Relaxed point defects in NaSn2K3O6 (C2/m)

Each is one defect in a periodic cell, named by the atoms that it adds and removes. Nearby atoms may have rearranged, and its site needn't be the most stable one. Unless it was free, the lattice is the bulk crystal's, which may come from another functional.

Sn in place of one O atom (K15Na5O29Sn11, charge -2), loosely relaxed in r2SCAN:
60
Lattice="-7.5433 0 6.124 0 9.7988 0 -6.5961 4.8994 -6.1212" pbc="T T T"
O -5.498 12.851 -5.096
O -5.813 9.968 -5.042
Sn -5.796 6.365 -4.486
K -7.345 13.248 -3.188
K -7.49 9.675 -3.132
K -10.293 11.283 -3.097
K -4.667 11.423 -3.12
K -4.567 8.571 -2.932
K -4.321 4.684 -2.751
K -7.996 6.37 -2.762
O -12.364 8.093 -1.263
O -12.011 4.798 -1.233
O -9.168 9.791 -1.155
O -12.334 11.593 -1.246
O -6.665 11.601 -1.172
O -9.459 12.86 -1.216
O -3.904 3.003 -1.052
O -6.383 4.856 -1.093
O -3.866 6.71 -1.106
O -6.725 7.99 -1.093
O -3.571 9.811 -1.056
O -9.587 6.744 -1.017
Sn -8.449 11.432 -0.062
Sn -11.274 13.045 -0.07
Na -8.459 4.861 -0.004
Sn -11.289 6.533 0.042
Sn -5.67 6.512 -0.024
Sn -2.844 8.138 0.015
Na -11.308 9.781 -0.032
Na -5.639 9.799 0.007
Sn -2.817 1.621 0.064
Sn -5.652 3.215 0.052
Na -2.834 4.895 0.058
Sn -8.458 8.213 0.064
O -7.425 3.063 1.131
O -10.411 4.715 1.084
O -4.915 4.89 1.121
O -7.437 6.67 1.128
O -1.76 6.725 1.119
O -4.644 7.943 1.142
O -2.127 9.729 1.127
O -7.659 9.861 1.11
O -10.228 11.565 1.063
O -4.662 1.749 1.203
O -2.015 3.121 1.198
O -10.116 8.166 1.211
K -9.276 3.325 2.963
K -6.623 4.944 3.047
K -9.501 6.42 2.969
K -6.626 8.247 3
K -3.826 9.678 2.993
K -9.401 9.861 3.048
K -6.584 1.516 3.112
K -3.848 3.383 3.102
O -8.726 1.812 4.904
O -8.642 7.926 4.9
O -8.362 4.91 4.99
Na -7.616 9.651 5.806
Sn -7.56 3.326 6.095
Sn -7.521 6.554 6.064

Sn in place of one O atom (K15Na5O29Sn11, charge +3, atomic moments summing to 0.8 μB), loosely relaxed in r2SCAN:
60
Lattice="-7.5433 0 6.124 0 9.7988 0 -6.5961 4.8994 -6.1212" pbc="T T T"
Sn -6.63 8.188 -6.077
Sn -6.63 11.409 -6.079
Na -6.612 4.901 -6.035
O -5.865 9.801 -4.97
O -5.558 6.744 -4.932
O -5.543 12.856 -4.942
K -7.339 12.967 -3.154
K -7.345 6.639 -3.146
K -4.76 4.904 -3.013
K -10.36 8.262 -3.025
K -4.667 8.325 -3.028
K -7.566 9.8 -3.025
K -10.359 11.334 -3.03
K -4.669 11.277 -3.025
Na -8.894 4.902 -2.212
O -3.932 3.104 -1.132
O -9.459 6.653 -1.051
O -3.932 6.702 -1.13
O -12.355 7.988 -1.088
O -6.723 8.001 -1.067
O -9.258 9.803 -1.064
O -12.362 11.6 -1.101
O -6.724 11.606 -1.072
O -9.463 12.95 -1.055
O -12.01 4.891 -1.031
O -6.821 4.903 -0.965
O -3.55 9.8 -0.988
Sn -5.653 3.236 0.015
Na -2.862 4.901 0.041
Sn -11.361 6.589 0.043
Sn -5.654 6.566 0.016
Sn -8.478 8.217 0.046
Na -5.677 9.801 -0.038
Sn -8.478 11.386 0.043
Sn -11.363 12.996 0.017
Sn -2.843 1.643 0.095
Sn -2.842 8.159 0.095
Na -11.329 9.797 0.054
Sn -8.501 4.902 0.517
O -4.983 4.9 1.05
O -4.65 1.866 1.153
O -7.431 3.098 1.183
O -1.827 3.129 1.165
O -7.432 6.7 1.186
O -1.825 6.671 1.164
O -4.648 7.934 1.156
O -10.227 7.971 1.174
O -7.714 9.803 1.182
O -10.233 11.642 1.168
O -2.178 9.8 1.379
K -4.429 9.8 2.715
K -9.451 9.804 3.135
K -6.785 1.597 3.181
K -9.519 3.342 3.242
K -6.489 4.892 3.194
K -9.517 6.467 3.24
K -6.787 8.204 3.176
O -8.302 4.899 5.029
O -8.616 1.789 5.095
O -8.613 8.014 5.096

Sn in place of one O atom (K15Na5O29Sn11, charge +1, atomic moments summing to 0.8 μB), loosely relaxed in r2SCAN:
60
Lattice="-7.5433 0 6.124 0 9.7988 0 -6.5961 4.8994 -6.1212" pbc="T T T"
O -5.831 9.848 -5.046
O -5.571 12.826 -5.03
K -4.728 8.23 -3.084
K -7.478 9.834 -3.083
K -10.338 11.326 -3.06
K -7.462 13.208 -3.078
K -10.437 4.899 -2.98
K -7.619 6.414 -2.962
K -4.686 11.347 -3.045
K -4.227 4.774 -2.411
O -12.305 8.259 -1.349
O -9.447 6.837 -1.163
O -6.622 8.027 -1.151
O -12.398 11.567 -1.193
O -9.526 12.923 -1.151
O -6.397 4.895 -1.07
O -3.908 6.755 -1.074
O -3.546 9.764 -1.093
O -9.147 9.864 -1.149
O -6.669 11.646 -1.121
O -3.885 2.963 -0.985
O -12.355 4.721 -0.942
Sn -0.065 3.304 -0.054
Sn -11.164 7.065 -0.127
Na -11.307 9.911 -0.057
Sn -11.283 12.874 -0.054
Na -8.523 4.929 -0.012
Sn -5.67 6.537 0.031
Sn -0.061 6.508 -0.044
Sn -2.881 8.125 0.047
Sn -8.333 8.3 -0.021
Na -5.596 9.826 0.009
Sn -8.429 11.463 -0.017
Sn -2.852 1.592 0.094
Sn -5.665 3.248 0.084
Na -2.811 4.883 0.132
O -4.903 4.909 1.137
Sn -12.76 5.33 1.099
O -7.462 6.746 1.099
O -10.08 8.285 1.115
O -2.082 9.749 1.137
O -7.623 9.881 1.122
O -10.219 11.524 1.089
O -7.457 3.12 1.151
O -1.806 3.061 1.184
O -1.788 6.707 1.157
O -4.643 7.982 1.196
O -4.636 1.778 1.25
O -10.777 4.554 1.308
K -9.456 6.422 2.885
K -9.317 3.29 3.002
K -3.7 3.468 2.994
K -6.665 4.994 3.017
K -6.618 8.26 3.021
K -9.461 9.86 2.996
K -6.567 1.557 3.088
O -8.689 1.833 4.946
O -8.716 7.811 4.896
O -8.394 4.885 4.991
Na -8.035 9.681 5.511

Sn in place of one O atom (K15Na5O29Sn11, charge +5, atomic moments summing to 0.7 μB), loosely relaxed in r2SCAN:
60
Lattice="-7.5433 0 6.124 0 9.7988 0 -6.5961 4.8994 -6.1212" pbc="T T T"
Na -6.746 4.901 -5.972
O -5.519 6.691 -4.989
O -5.865 9.799 -5.028
O -5.52 12.904 -4.987
K -7.28 6.675 -3.174
K -7.284 12.925 -3.176
K -7.573 9.8 -3.077
K -4.736 4.9 -3.018
K -10.337 8.244 -3.043
K -4.676 8.33 -3.048
K -4.679 11.27 -3.042
K -10.334 11.358 -3.043
Na -8.924 4.901 -2.56
O -12.352 7.941 -1.151
O -12.352 11.661 -1.152
O -3.957 3.084 -1.134
O -6.788 4.902 -1.09
O -9.456 6.455 -1.055
O -3.957 6.721 -1.135
O -9.259 9.801 -1.088
O -9.455 13.147 -1.054
O -6.773 7.979 -1.031
O -3.594 9.8 -0.998
O -6.773 11.625 -1.032
Na -5.69 9.801 -0.051
Sn -5.662 3.251 -0.007
Sn -0.061 3.283 -0.001
Na -2.872 4.901 0.021
Sn -0.061 6.518 -0.001
Sn -5.662 6.551 -0.008
Sn -8.5 8.221 0.032
Na -11.353 9.801 0.003
Sn -8.5 11.379 0.032
Sn -2.881 1.641 0.083
Sn -8.516 4.901 0.137
Sn -11.338 6.639 0.058
Sn -2.881 8.16 0.082
Sn -11.34 12.961 0.058
O -5.018 4.9 1.024
O -1.832 3.115 1.142
O -7.626 3.311 1.103
O -10.414 4.902 1.06
O -7.627 6.49 1.104
O -1.833 6.684 1.14
O -10.235 7.99 1.115
O -10.235 11.609 1.114
O -4.723 1.875 1.168
O -4.721 7.923 1.168
O -7.733 9.8 1.18
O -2.255 9.8 1.354
K -4.643 9.799 2.773
K -6.916 1.75 3.058
K -6.914 8.052 3.057
K -9.568 3.362 3.219
K -6.489 4.901 3.159
K -9.565 6.44 3.22
K -9.478 9.8 3.154
O -8.301 4.9 4.984
O -8.628 1.778 5.078
O -8.627 8.027 5.078

Sn in place of one O atom (K15Na5O29Sn11, charge -1, atomic moments summing to 0.7 μB), loosely relaxed in r2SCAN:
60
Lattice="-7.5433 0 6.124 0 9.7988 0 -6.5961 4.8994 -6.1212" pbc="T T T"
O -5.518 12.899 -5.083
O -5.827 9.94 -5.039
Sn -5.795 6.355 -4.497
K -7.368 13.23 -3.154
K -7.519 9.706 -3.123
K -10.307 11.289 -3.085
K -4.683 11.403 -3.12
K -4.62 8.513 -2.908
K -8.008 6.348 -2.753
K -4.284 4.671 -2.724
O -12.016 4.838 -1.2
O -12.366 8.077 -1.237
O -12.344 11.613 -1.213
O -6.673 11.599 -1.162
O -9.469 12.867 -1.209
O -3.892 2.985 -1.056
O -6.37 4.858 -1.105
O -3.871 6.713 -1.124
O -6.715 7.98 -1.119
O -9.183 9.793 -1.143
O -3.569 9.799 -1.064
O -9.567 6.754 -1.032
Sn -8.457 11.434 -0.054
Sn -11.269 13.056 -0.054
Sn -5.647 3.216 0.042
Na -8.441 4.859 -0.001
Sn -11.249 6.543 0.018
Sn -5.664 6.509 -0.025
Sn -2.838 8.137 0.005
Na -11.309 9.789 -0.032
Na -5.646 9.797 0.005
Sn -2.824 1.617 0.063
Na -2.839 4.904 0.056
Sn -8.454 8.214 0.051
O -7.419 3.063 1.129
O -10.405 4.742 1.082
O -4.912 4.888 1.12
O -7.43 6.69 1.125
O -1.762 6.729 1.121
O -4.629 7.945 1.135
O -2.081 9.745 1.11
O -7.676 9.846 1.115
O -10.238 11.572 1.073
O -4.652 1.748 1.201
O -1.985 3.126 1.175
O -10.15 8.128 1.194
K -9.276 3.309 2.966
K -9.46 6.413 2.972
K -6.612 8.254 3.007
K -3.83 9.672 2.985
K -9.429 9.853 3.036
K -6.578 1.521 3.095
K -3.841 3.383 3.092
K -6.611 4.948 3.054
O -8.693 1.802 4.927
O -8.641 7.926 4.902
O -8.361 4.924 4.981
Na -7.626 9.648 5.762
Sn -7.596 3.345 6.071
Sn -7.527 6.564 6.076

Sn in place of one K atom (K14Na5O30Sn11, charge +3), loosely relaxed in r2SCAN:
60
Lattice="-7.5433 0 6.124 0 9.7988 0 -6.5961 4.8994 -6.1212" pbc="T T T"
Sn -6.603 8.228 -5.977
Na -6.671 14.646 -5.966
O -5.808 9.832 -4.959
O -5.543 12.833 -4.967
O -5.695 6.732 -4.689
O -8.264 8.01 -4.536
O -8.385 5.355 -4.386
K -4.52 8.39 -3.104
K -4.618 4.684 -3.004
Sn -7.586 6.672 -2.992
K -7.535 10.057 -3.043
K -4.659 11.335 -2.983
K -7.546 13.099 -3.035
K -10.45 14.572 -2.986
O -6.657 5.353 -1.702
O -9.147 6.8 -1.636
O -6.688 8.037 -1.549
O -3.882 6.613 -1.298
O -12.367 11.597 -1.158
O -9.274 9.842 -1.147
O -6.665 11.609 -1.072
O -9.548 12.851 -1.1
O -12.143 4.886 -1.021
O -12.426 7.887 -0.978
O -1.076 1.873 -0.865
O -3.831 2.974 -0.925
O -3.374 9.767 -0.802
Sn -5.71 6.533 -0.245
Sn -8.504 8.195 -0.169
Na -8.502 4.905 -0.119
Sn -2.868 7.928 -0.11
Na -2.87 4.857 0.02
Na -5.627 9.739 0.016
Na -11.313 9.783 0.005
Sn -14.111 11.424 0.001
Sn -8.522 11.42 0.037
Sn -11.318 13.001 0.028
Sn -5.617 3.032 0.156
Sn -11.525 6.433 0.172
Sn -2.766 1.624 0.283
O -5.109 4.87 0.843
O -7.425 6.77 0.877
O -10.241 7.832 0.928
O -4.644 7.873 0.978
O -7.745 9.741 1.049
O -10.55 4.882 1.11
O -1.818 6.706 1.117
O -7.432 3.055 1.173
O -10.268 11.581 1.2
O -4.586 1.716 1.34
K -6.672 4.952 2.997
K -9.368 6.413 2.97
K -3.824 6.452 3.031
K -6.608 8.223 2.973
K -9.366 9.838 3.148
K -6.659 1.486 3.175
K -9.405 3.325 3.159
K -4.002 3.492 3.167
O -8.599 7.964 4.993
O -8.318 4.873 5.085

Sn in place of one K atom (K14Na5O30Sn11, charge +1), loosely relaxed in r2SCAN:
60
Lattice="-7.5433 0 6.124 0 9.7988 0 -6.5961 4.8994 -6.1212" pbc="T T T"
Na -6.612 4.901 -6.06
Sn -6.605 8.148 -6.079
O -5.54 6.708 -4.973
O -5.837 9.795 -5.007
O -5.539 12.866 -4.999
K -4.754 4.881 -3.085
K -4.695 8.276 -3.09
K -7.568 9.832 -3.105
K -4.707 11.32 -3.059
K -7.533 13.13 -3.131
K -10.36 11.327 -3.044
Sn -7.629 6.431 -2.438
O -9.356 6.714 -1.164
O -6.761 7.911 -1.237
O -3.904 3.089 -1.116
O -12.043 4.903 -1.11
O -6.509 5.038 -1.113
O -3.906 6.709 -1.128
O -12.327 7.964 -1.12
O -9.218 9.794 -1.089
O -3.595 9.8 -1.118
O -12.349 11.602 -1.146
O -6.709 11.633 -1.136
O -9.524 12.9 -1.129
Sn -2.817 1.619 0.042
Sn -5.648 3.214 0.023
Na -2.822 4.877 -0.004
Sn -11.355 6.508 0.024
Sn -2.816 8.16 -0.027
Na -11.322 9.801 0.001
Na -5.638 9.819 -0.004
Sn -8.488 11.461 0
Sn -11.311 13.045 -0.002
Na -8.502 4.864 0.138
Sn -5.603 6.541 0.082
Sn -8.495 8.229 0.089
O -7.42 3.093 1.143
O -10.564 4.903 1.114
O -4.93 4.87 1.094
O -1.797 6.69 1.103
O -7.409 6.771 1.14
O -10.261 7.944 1.111
O -4.62 7.998 1.138
O -7.699 9.824 1.122
O -2.101 9.755 1.092
O -10.248 11.611 1.143
O -4.614 1.795 1.161
O -1.783 3.07 1.185
K -3.812 9.755 3.008
K -6.617 1.533 3.09
K -9.459 3.364 3.1
K -3.796 3.379 3.063
K -6.592 4.891 3.096
K -9.45 6.402 3.09
K -6.613 8.295 3.11
K -9.415 9.818 3.093
O -8.597 1.816 5.014
O -8.289 4.873 5.019
O -8.584 7.972 4.968
Sn -7.54 6.519 6.112

Sn in place of one K atom (K14Na5O30Sn11, charge +2, atomic moments summing to 0.8 μB), loosely relaxed in r2SCAN:
60
Lattice="-7.5433 0 6.124 0 9.7988 0 -6.5961 4.8994 -6.1212" pbc="T T T"
Sn -6.595 11.419 -6.113
Na -6.617 4.87 -6.02
Sn -6.58 8.154 -6.011
O -5.828 9.792 -4.972
O -5.533 12.847 -4.978
O -5.561 6.694 -4.875
O -8.287 7.81 -4.595
K -4.599 8.321 -3.093
K -7.549 9.973 -3.067
K -7.53 13.146 -3.083
K -4.678 4.819 -3.05
K -4.68 11.334 -3.021
Sn -7.611 6.599 -2.699
O -6.577 5.203 -1.357
O -9.256 6.754 -1.403
O -6.741 7.993 -1.402
O -3.876 6.703 -1.168
O -12.084 4.889 -1.082
O -12.368 7.926 -1.068
O -9.245 9.825 -1.118
O -3.551 9.796 -1.064
O -12.367 11.587 -1.141
O -6.684 11.638 -1.109
O -9.54 12.874 -1.122
O -1.083 1.858 -0.97
O -3.856 3.054 -1.006
Sn -5.631 6.562 -0.054
Na -8.487 4.891 0.007
Na -2.851 4.905 -0.001
Sn -2.815 8.132 -0.005
Sn -8.49 8.229 -0.031
Na -11.319 9.793 0.005
Na -5.637 9.793 0.005
Sn -8.502 11.454 0.013
Sn -11.316 13.021 0.011
Sn -2.823 1.569 0.127
Sn -5.633 3.138 0.084
Sn -11.408 6.466 0.063
O -5.019 4.877 0.992
O -7.408 6.795 1.013
O -10.235 7.885 1.011
O -7.426 3.099 1.147
O -10.536 4.893 1.093
O -1.805 6.684 1.12
O -4.64 7.974 1.083
O -7.716 9.802 1.085
O -4.609 1.76 1.239
O -2.087 9.747 1.184
O -10.252 11.6 1.168
K -3.8 6.448 3.046
K -6.648 1.513 3.119
K -9.437 3.346 3.13
K -3.917 3.456 3.113
K -6.65 4.928 3.068
K -9.422 6.414 3.061
K -6.611 8.262 3.06
K -3.828 9.719 3.07
K -9.389 9.813 3.106
O -8.584 7.971 4.988
O -8.311 4.839 5.089

Sn in place of one Na atom (K15Na4O30Sn11, charge +3), loosely relaxed in r2SCAN:
60
Lattice="-7.5433 0 6.124 0 9.7988 0 -6.5961 4.8994 -6.1212" pbc="T T T"
O -5.675 6.485 -5.051
O -5.676 13.112 -5.053
O -5.843 9.797 -4.997
K -4.766 8.231 -3.068
K -4.764 11.366 -3.069
K -4.609 4.899 -2.977
K -7.585 6.442 -2.977
K -7.551 9.799 -3.034
K -7.586 13.156 -2.979
O -3.833 3.069 -1.158
O -9.557 6.703 -1.15
O -3.835 6.732 -1.156
O -9.556 12.896 -1.151
O -12.298 4.899 -1.053
O -6.386 4.899 -1.131
O -12.384 7.958 -1.069
O -6.69 7.988 -1.127
O -9.241 9.798 -1.095
O -3.542 9.8 -1.064
O -12.385 11.641 -1.07
O -6.691 11.611 -1.127
Sn -2.871 1.659 -0.009
Sn -5.656 3.271 -0.007
Na -8.458 4.898 0.007
Na -2.839 4.898 -0.013
Sn -5.66 6.526 -0.006
Sn -11.26 6.557 0.002
Sn -2.873 8.143 -0.007
Sn -8.471 8.17 0.003
Na -11.288 9.798 0.009
Na -5.671 9.799 -0.011
Sn -14.132 11.396 0
Sn -8.472 11.427 0.002
Sn -11.258 13.038 0.001
O -1.833 9.799 1.049
O -4.572 1.801 1.145
O -7.437 3.086 1.121
O -1.744 3.055 1.063
O -10.589 4.897 1.057
O -4.885 4.899 1.09
O -7.44 6.708 1.122
O -1.745 6.742 1.06
O -4.574 7.993 1.146
O -7.744 9.798 1.125
O -10.295 7.965 1.151
O -10.296 11.629 1.151
K -6.544 1.541 2.973
K -6.577 4.898 3.025
K -6.546 8.256 2.972
K -9.522 9.799 2.973
K -3.767 -0.001 3.059
K -9.365 3.332 3.062
K -3.766 3.396 3.057
K -3.768 6.402 3.06
K -9.364 6.466 3.062
O -8.454 1.588 5.044
O -8.285 4.899 4.99
O -8.454 8.211 5.048
Sn -7.54 0.002 6.118
Sn -7.538 3.299 6.12

Sn in place of one Na atom (K15Na4O30Sn11, charge +1), loosely relaxed in r2SCAN:
60
Lattice="-7.5433 0 6.124 0 9.7988 0 -6.5961 4.8994 -6.1212" pbc="T T T"
O -5.529 6.718 -4.985
O -5.831 9.8 -5.005
O -5.528 12.874 -4.988
K -7.535 9.798 -3.06
K -4.67 4.899 -3.028
K -7.555 6.435 -3.03
K -4.715 8.279 -3.048
K -4.713 11.319 -3.046
K -7.557 13.161 -3.032
O -3.885 3.099 -1.145
O -12.036 4.9 -1.116
O -6.412 4.897 -1.124
O -9.509 6.723 -1.147
O -3.887 6.705 -1.144
O -12.358 7.977 -1.122
O -6.689 7.992 -1.138
O -9.222 9.799 -1.11
O -3.572 9.797 -1.099
O -12.359 11.621 -1.123
O -6.689 11.606 -1.142
O -9.508 12.875 -1.147
Sn -2.885 1.667 -0.002
Sn -5.672 3.269 -0.005
Na -8.471 4.899 -0.003
Na -2.84 4.899 -0.008
Sn -5.674 6.524 -0.005
Sn -11.247 6.566 -0.002
Sn -2.876 8.131 -0.004
Sn -8.457 8.173 -0.002
Na -11.288 9.798 0.003
Na -5.66 9.799 -0.002
Sn -8.455 11.423 -0.003
Sn -11.247 13.031 -0.004
O -4.622 1.821 1.146
O -7.44 3.09 1.134
O -1.771 3.076 1.118
O -10.558 4.898 1.094
O -4.909 4.897 1.103
O -7.441 6.706 1.133
O -1.771 6.72 1.12
O -10.244 7.994 1.141
O -4.618 7.974 1.138
O -7.717 9.798 1.12
O -2.097 9.799 1.111
O -10.242 11.601 1.137
K -6.573 1.537 3.026
K -9.414 3.38 3.039
K -9.416 6.418 3.043
K -6.572 8.26 3.023
K -9.458 9.799 3.024
K -3.767 3.386 3.059
K -6.596 4.899 3.055
K -3.767 6.411 3.059
K -3.767 9.797 3.059
O -8.605 1.83 4.982
O -8.299 4.899 4.999
O -8.597 7.978 4.975
Sn -7.538 3.303 6.12
Sn -7.541 6.497 6.118
Sn -7.537 9.798 6.119

One K vacancy (K29Na10O60Sn20, charge -1), loosely relaxed in r2SCAN:
119
Lattice="-3.7682 9.7988 -6.1217 -3.7682 -9.7988 -6.1217 -10.3712 4.8994 6.1245" pbc="T T T"
K -8.477 -1.479 -9.184
K -5.662 0.029 -9.195
K -8.479 1.638 -9.182
K -5.855 3.437 -9.145
O -4.528 -4.9 -7.266
O -7.655 -3.083 -7.284
O -4.809 -1.796 -7.298
O -4.83 1.829 -7.262
O -13.285 3.086 -7.256
O -7.348 0.01 -7.23
O -10.464 1.814 -7.249
O -7.631 3.062 -7.194
O -10.144 4.9 -7.201
O -4.534 4.9 -7.226
O -7.633 6.737 -7.193
Sn -6.594 -1.635 -6.154
Sn -3.784 -6.53 -6.13
Na -6.576 -4.9 -6.11
Sn -9.414 -3.265 -6.121
Sn -3.787 -3.271 -6.129
Na -9.421 -0.002 -6.117
Na -3.773 0.001 -6.128
Sn -12.241 1.639 -6.121
Sn -6.598 1.635 -6.089
Sn -15.074 3.263 -6.128
Sn -9.405 3.27 -6.116
Sn -3.778 3.265 -6.122
Na -12.237 4.903 -6.127
Na -6.616 4.901 -6.134
Sn -9.408 6.53 -6.114
Sn -3.772 6.538 -6.126
Sn -6.597 8.165 -6.09
O -5.558 -6.739 -5.05
O -8.657 -4.901 -5.017
O -11.198 -3.087 -4.984
O -5.561 -3.062 -5.049
O -8.362 -1.83 -4.981
O -11.495 -0.004 -5.008
O -5.844 -0.01 -5.012
O -14.027 1.814 -4.988
O -16.855 3.09 -4.993
O -11.197 3.083 -4.977
O -5.537 3.082 -4.959
O -14.326 4.9 -5.016
O -8.664 4.899 -4.977
O -16.86 6.714 -4.996
O -11.202 6.715 -4.972
O -5.533 6.718 -4.962
O -5.84 9.809 -5.014
O -8.383 1.795 -4.945
O -8.384 8.002 -4.944
K -7.335 -6.363 -3.099
K -7.337 -3.438 -3.097
K -4.713 -1.641 -3.06
K -10.335 -1.539 -3.065
K -13.186 -0.005 -3.062
K -1.893 -0.029 -3.069
K -16.027 1.524 -3.071
K -10.366 1.515 -3.055
K -4.713 1.478 -3.059
K -13.196 3.384 -3.065
K -1.89 3.375 -3.071
K -10.378 4.904 -3.056
K -4.711 4.899 -3.061
K -13.228 6.439 -3.055
K -7.533 6.423 -3.052
K -10.379 8.288 -3.052
K -13.256 9.802 -3.078
K -7.53 9.826 -3.053
K -10.346 11.334 -3.062
K -10.306 -4.904 -3.041
K -2.086 -3.437 -3.023
K -7.53 -0.03 -3.049
K -7.535 3.375 -3.048
O -1.04 1.796 -1.178
O -3.89 3.08 -1.16
O -12.053 -4.903 -1.122
O -9.521 -3.085 -1.131
O -12.36 -1.816 -1.146
O -6.703 -1.815 -1.123
O -1.06 -1.828 -1.142
O -9.236 0 -1.104
O -3.583 -0.011 -1.107
O -12.365 1.817 -1.142
O -6.707 1.809 -1.127
O -9.535 3.085 -1.131
O -12.068 4.904 -1.11
O -6.408 4.897 -1.104
O -9.532 6.715 -1.134
O -12.365 7.985 -1.135
O -6.701 7.985 -1.132
O -9.23 9.798 -1.106
O -12.358 11.611 -1.14
Sn -11.314 -3.26 -0.005
Sn -8.48 -1.639 0.008
Na -11.327 -0.001 0.005
Na -5.659 -0.005 0.01
Sn -8.488 1.636 0.008
Sn -2.827 1.633 -0.032
Sn -11.322 3.26 0.002
Sn -5.651 3.261 0.004
Na -8.482 4.9 0.007
Sn -11.314 6.536 0.001
Sn -8.48 8.162 0.002
Na -11.314 9.798 -0.009
O -10.274 -1.814 1.133
O -13.418 -0.001 1.082
O -7.741 0.004 1.125
O -10.278 1.814 1.137
O -4.595 1.827 1.142
O -13.098 3.084 1.13
O -7.437 3.088 1.142
O -10.564 4.899 1.109
O -13.094 6.712 1.135
O -10.263 7.984 1.137
O -13.386 9.8 1.107
K -9.447 3.364 3.064
K -9.415 6.409 3.054
Na -10.369 4.905 6.111
